Relaxed point defects in ZrTm2Ni2 (C2/m)

Each is one defect in a periodic cell, named by the atoms that it adds and removes. Nearby atoms may have rearranged, and its site needn't be the most stable one. Unless it was free, the lattice is the bulk crystal's, which may come from another functional.

One interstitial H atom (HNi8Tm8Zr4, net moment 0.6 μB), relaxed in r2SCAN with the lattice free:
21
Lattice="6.5071 -1.7136 0.0046 -0.0045 6.8377 0.0012 -2.5069 -3.4157 9.1204" pbc="T T T"
Zr 4.764 1.683 0.003
Zr 4.764 5.141 0.031
Ni 0.065 1.715 1.242
Ni 0.07 5.115 1.289
Ni 2.639 1.699 1.809
Ni 2.636 5.13 1.837
Tm 4.444 3.41 2.912
Tm 4.418 0.002 2.972
Tm 0.99 0.003 3.255
Tm 1.023 3.408 3.271
H 4.034 0.001 5.049
Tm 3.021 -1.703 5.848
Tm 2.994 1.687 5.848
Tm -0.52 1.712 6.132
Tm -0.385 -1.713 6.167
Ni 1.338 -3.46 7.291
Ni 1.336 0.034 7.305
Ni 3.937 -3.438 7.843
Ni 3.897 0.008 7.952
Zr -0.8 -3.423 9.085
Zr -0.8 0.002 9.079
